Relaxed structures from a DFT study of the ligand transfer Cl* + H(Me2amd) → Me2amd* + HCl (Me2amd = N,N'-dimethylacetamidinate), which hands Me2amd to a top Zn atom (originally bonded to 4 Cl) on δ-ZnCl2(100)

They can include metastable forms and reference structures, such as a clean host or a free molecule. Learned potentials proposed many of the starting structures, and made any amorphous part.

A slab (C4Cl48H10N2Zn24), relaxed in r2SCAN+rVV10 with the first 25 atoms held:
88
Lattice="14.2558 0 0 6.3256 12.7756 0 0 0 27.5" pbc="T T F"
Cl 6.195 4.799 6
Cl 2.006 2.344 6.452
Cl 12.91 4.214 7.251
Cl 17.442 6.959 7.283
Cl 15.6 10.086 7.442
Zn 5.166 5.854 7.519
Cl 10.482 6.869 7.508
Cl 8.412 10.094 7.647
Cl 7.174 0.684 7.755
Zn 14.795 3.113 7.763
Cl 14.066 0.387 8.644
Zn 17.054 8.763 8.643
Zn 15.07 12.024 8.581
Zn 12.102 5.801 8.713
Zn 9.831 8.683 8.748
Cl 10.554 0.621 8.873
Cl 4.771 3.65 9.021
Cl 8.427 3.988 9.052
Cl 6.236 7.026 9.148
Cl 18.858 10.069 9.106
Zn 7.963 11.846 9.054
Zn 6.776 2.445 9.185
Cl 13.71 7.322 9.242
Cl 11.514 10.148 9.256
Cl 3.399 0.429 9.473
Zn 18.574 12.206 9.755
Cl 15.35 3.512 9.913
Zn 3.11 2.533 10.234
Zn 7.901 5.886 10.192
Zn 13.242 9.262 10.395
Cl 11.505 4.525 10.512
Cl 16.619 7.669 10.625
Cl 14.693 11.052 10.587
Cl 9.35 7.568 10.694
Cl 7.613 10.682 10.983
Cl 6.274 1.273 11.058
Cl 18.735 12.652 11.988
Cl 7.085 5.111 12.189
Cl 9.39 2.244 12.339
Cl 5.502 8.416 12.272
Cl 3.57 3.054 12.418
Cl 14.557 5.595 12.357
Zn 12.385 5.007 12.543
Zn 17.529 8.199 12.619
Cl 13.444 8.903 12.635
Zn 8.744 11.338 12.863
Cl 10.916 11.682 12.862
Zn 7.303 1.6 13.032
Cl 1.155 0.395 13.449
Cl 16.51 10.057 13.431
Cl 10.965 6.459 13.583
Cl 12.623 3.148 13.839
Zn 18.137 11.554 13.891
Cl 13.915 12.357 13.99
Zn 2.686 1.897 14.165
Cl 8.573 9.449 14.187
Zn 10.534 2.4 14.271
Cl 17.44 6.618 14.263
Zn 6.482 8.652 14.283
Zn 7.566 4.828 14.402
Zn 15.428 5.548 14.439
Zn 12.404 7.992 14.415
Cl 6.308 2.905 14.618
Cl 10.916 0.396 15.304
Cl 5.309 10.403 15.271
Zn 12.023 12 15.311
Cl 15.896 3.556 15.426
Cl 9.436 4.024 15.485
Cl 6.734 6.675 15.469
Cl 3.875 0.674 15.687
Cl 13.98 6.842 15.686
Cl 11.643 9.638 15.751
H 13.9 10.231 16.184
H 15.832 9.108 16.369
H 16.704 10.607 16.667
N 14.594 10.712 16.74
C 15.842 10.012 16.973
N 13.025 12.367 17.058
C 14.198 11.847 17.331
H 6.621 1.685 17.422
C 6.276 0.741 17.856
H 5.191 0.772 17.883
H 15.958 9.724 18.021
H 8.821 0.785 18.184
H 16.161 12.116 18.159
C 15.149 12.479 18.303
H 6.631 0.677 18.885
H 14.848 12.254 19.329

A slab (C4Cl48H10N2Zn24), relaxed in r2SCAN+rVV10 with the first 25 atoms held:
88
Lattice="14.2558 0 0 6.3256 12.7756 0 0 0 27.5" pbc="T T F"
Cl 6.195 4.799 6
Cl 2.006 2.344 6.452
Cl 12.91 4.214 7.251
Cl 17.442 6.959 7.283
Cl 15.6 10.086 7.442
Zn 5.166 5.854 7.519
Cl 10.482 6.869 7.508
Cl 8.412 10.094 7.647
Cl 7.174 0.684 7.755
Zn 14.795 3.113 7.763
Cl 14.066 0.387 8.644
Zn 17.054 8.763 8.643
Zn 15.07 12.024 8.581
Zn 12.102 5.801 8.713
Zn 9.831 8.683 8.748
Cl 10.554 0.621 8.873
Cl 4.771 3.65 9.021
Cl 8.427 3.988 9.052
Cl 6.236 7.026 9.148
Cl 18.858 10.069 9.106
Zn 7.963 11.846 9.054
Zn 6.776 2.445 9.185
Cl 13.71 7.322 9.242
Cl 11.514 10.148 9.256
Cl 3.399 0.429 9.473
Zn 18.571 12.203 9.758
Cl 15.35 3.52 9.911
Zn 3.106 2.532 10.231
Zn 7.907 5.891 10.186
Zn 13.244 9.26 10.397
Cl 11.5 4.548 10.526
Cl 16.613 7.679 10.628
Cl 14.711 11.038 10.586
Cl 9.356 7.568 10.697
Cl 6.265 1.264 11.044
Cl 7.617 10.682 10.983
Cl 18.689 12.603 12.002
Cl 7.069 5.126 12.178
Cl 9.395 2.269 12.319
Cl 5.491 8.43 12.273
Cl 3.547 3.02 12.428
Cl 14.553 5.605 12.368
Zn 12.379 5.035 12.559
Zn 17.523 8.174 12.632
Cl 13.406 8.915 12.638
Zn 8.723 11.326 12.881
Cl 10.897 11.719 12.888
Zn 7.326 1.568 13.002
Cl 1.119 0.375 13.465
Cl 16.496 9.985 13.529
Cl 10.98 6.468 13.639
Cl 12.624 3.152 13.83
Zn 18.117 11.503 13.922
Cl 13.939 12.321 13.916
Zn 2.632 1.893 14.177
Zn 10.547 2.379 14.248
Cl 3.23 6.522 14.206
Cl 8.568 9.414 14.156
Zn 6.468 8.639 14.286
Zn 7.565 4.812 14.376
Zn 15.429 5.567 14.451
Zn 12.421 8.025 14.467
Cl 6.292 2.886 14.562
Zn 12.014 11.947 15.248
Cl 10.925 0.392 15.303
Cl 5.335 10.396 15.286
Cl 15.877 3.556 15.443
Cl 9.412 3.98 15.483
Cl 6.738 6.649 15.466
Cl 3.803 0.623 15.708
Cl 14.022 6.883 15.701
Cl 11.561 9.652 15.756
H 14.066 10.464 16.213
H 15.234 11.607 16.852
N 13.203 12.251 16.89
H 5.361 1.418 17.017
C 14.228 11.208 16.988
C 7.076 0.56 17.598
N 6.173 1.549 17.606
H 7.323 3.322 17.71
H 5.569 3.513 17.744
H 9.163 0.944 17.779
H 14.173 10.687 17.949
C 6.394 2.896 18.096
C 8.307 0.75 18.431
H 14.858 12.623 18.995
H 8.205 1.581 19.121
H 6.405 2.939 19.187

A slab (C4Cl48H10N2Zn24), relaxed in r2SCAN+rVV10 with the first 25 atoms held:
88
Lattice="14.2558 0 0 6.3256 12.7756 0 0 0 27.5" pbc="T T F"
Cl 6.195 4.799 6
Cl 2.006 2.344 6.452
Cl 12.91 4.214 7.251
Cl 17.442 6.959 7.283
Cl 15.6 10.086 7.442
Zn 5.166 5.854 7.519
Cl 10.482 6.869 7.508
Cl 8.412 10.094 7.647
Cl 7.174 0.684 7.755
Zn 14.795 3.113 7.763
Cl 14.066 0.387 8.644
Zn 17.054 8.763 8.643
Zn 15.07 12.024 8.581
Zn 12.102 5.801 8.713
Zn 9.831 8.683 8.748
Cl 10.554 0.621 8.873
Cl 4.771 3.65 9.021
Cl 8.427 3.988 9.052
Cl 6.236 7.026 9.148
Cl 18.858 10.069 9.106
Zn 7.963 11.846 9.054
Zn 6.776 2.445 9.185
Cl 13.71 7.322 9.242
Cl 11.514 10.148 9.256
Cl 3.399 0.429 9.473
Zn 18.575 12.206 9.754
Cl 15.354 3.512 9.913
Zn 3.113 2.531 10.238
Zn 7.9 5.886 10.194
Zn 13.235 9.258 10.407
Cl 11.511 4.537 10.524
Cl 16.627 7.648 10.614
Cl 14.695 11.042 10.582
Cl 9.349 7.567 10.696
Cl 7.6 10.683 10.98
Cl 6.268 1.277 11.052
Cl 18.745 12.659 11.986
Cl 7.08 5.108 12.193
Cl 9.397 2.28 12.328
Cl 5.513 8.409 12.271
Cl 3.573 3.034 12.427
Cl 14.571 5.58 12.368
Zn 12.392 5.022 12.556
Zn 17.543 8.161 12.607
Cl 13.456 8.888 12.647
Cl 10.921 11.642 12.817
Zn 8.748 11.317 12.858
Zn 7.311 1.627 13.012
Cl 16.536 10.031 13.407
Cl 1.171 0.373 13.475
Cl 10.983 6.472 13.605
Cl 12.627 3.155 13.851
Zn 18.145 11.542 13.875
Cl 13.933 12.346 13.875
Zn 2.718 1.864 14.182
Cl 17.471 6.565 14.233
Cl 8.559 9.435 14.183
Zn 10.538 2.407 14.263
Zn 6.468 8.648 14.291
Zn 7.564 4.829 14.405
Zn 15.445 5.53 14.45
Zn 12.422 8.01 14.455
Cl 6.318 2.893 14.627
Cl 10.901 0.388 15.281
Cl 5.294 10.397 15.284
Zn 12.088 11.928 15.254
Cl 15.926 3.532 15.436
Cl 9.434 4.022 15.49
Cl 6.728 6.669 15.479
Cl 3.919 0.598 15.672
Cl 14.005 6.834 15.696
H 14.177 10.312 15.663
Cl 11.576 9.643 15.753
H 15.801 10.587 16.282
C 14.75 10.508 16.56
N 13.175 12.354 16.943
H 14.641 9.649 17.227
C 14.294 11.747 17.249
H 5.591 1.186 17.394
H 7.3 1.549 17.585
C 6.537 0.772 17.72
H 17.111 11.689 17.813
N 15.098 12.192 18.236
C 16.368 11.593 18.607
H 8.533 0.286 18.677
H 6.453 0.539 18.788
H 16.249 10.538 18.855
H 16.739 12.11 19.489

A slab (C4Cl47H9N2Zn24), relaxed in r2SCAN+rVV10 with the first 25 atoms held:
86
Lattice="14.2558 0 0 6.3256 12.7756 0 0 0 27.5" pbc="T T F"
Cl 6.195 4.799 6
Cl 2.006 2.344 6.452
Cl 12.91 4.214 7.251
Cl 17.442 6.959 7.283
Cl 15.6 10.086 7.442
Zn 5.166 5.854 7.519
Cl 10.482 6.869 7.508
Cl 8.412 10.094 7.647
Cl 7.174 0.684 7.755
Zn 14.795 3.113 7.763
Cl 14.066 0.387 8.644
Zn 17.054 8.763 8.643
Zn 15.07 12.024 8.581
Zn 12.102 5.801 8.713
Zn 9.831 8.683 8.748
Cl 10.554 0.621 8.873
Cl 4.771 3.65 9.021
Cl 8.427 3.988 9.052
Cl 6.236 7.026 9.148
Cl 18.858 10.069 9.106
Zn 7.963 11.846 9.054
Zn 6.776 2.445 9.185
Cl 13.71 7.322 9.242
Cl 11.514 10.148 9.256
Cl 3.399 0.429 9.473
Zn 18.57 12.201 9.771
Cl 15.374 3.572 9.906
Zn 7.909 5.893 10.189
Zn 3.12 2.527 10.26
Cl 11.512 4.413 10.439
Zn 13.263 9.269 10.381
Cl 16.622 7.655 10.616
Cl 14.75 11.007 10.601
Cl 9.393 7.548 10.696
Cl 7.509 10.651 10.937
Cl 6.291 1.28 11.069
Cl 18.711 12.456 12.031
Cl 7.168 5.102 12.195
Cl 9.408 2.072 12.337
Cl 5.578 8.379 12.269
Cl 3.402 2.932 12.479
Zn 12.346 4.671 12.499
Cl 14.441 5.742 12.468
Zn 17.616 8.098 12.605
Cl 12.767 9.237 12.62
Cl 10.519 12.127 12.769
Zn 8.464 11.231 12.902
Zn 7.311 1.532 13.077
Cl 16.465 9.826 13.513
Cl 12.69 2.841 13.713
Cl 11.193 6.262 13.656
Zn 13.185 7.364 13.718
Cl 1.063 0.233 13.841
Zn 3.168 1.161 13.903
Cl 3.412 6.313 14.007
Zn 18.079 11.365 13.954
Cl 8.673 9.318 14.109
Cl 13.651 12.372 14.196
Zn 10.575 2.192 14.267
Zn 6.552 8.537 14.305
Zn 7.676 4.774 14.402
Cl 6.317 2.941 14.583
Zn 15.669 5.434 14.62
Cl 10.866 0.211 15.332
Cl 5.339 10.248 15.274
Cl 9.547 3.907 15.417
Cl 15.734 3.475 15.471
Cl 6.865 6.604 15.508
Cl 14.411 7.157 15.57
Cl 3.999 0.906 15.977
Zn 6.12 0.065 16.133
H 12.128 9.501 17.007
N 12.887 11.376 17.432
N 7.311 0.677 17.61
H 13.781 9.458 17.613
H 7.795 2.685 17.68
C 12.813 9.964 17.716
H 9.151 1.629 18.065
C 13.67 12.217 18.099
C 8.067 1.759 18.184
H 12.426 9.753 18.721
H 15.563 12.085 19.066
H 7.865 1.895 19.254
C 14.518 11.844 19.272
H 14.443 10.787 19.514
H 14.224 12.428 20.147
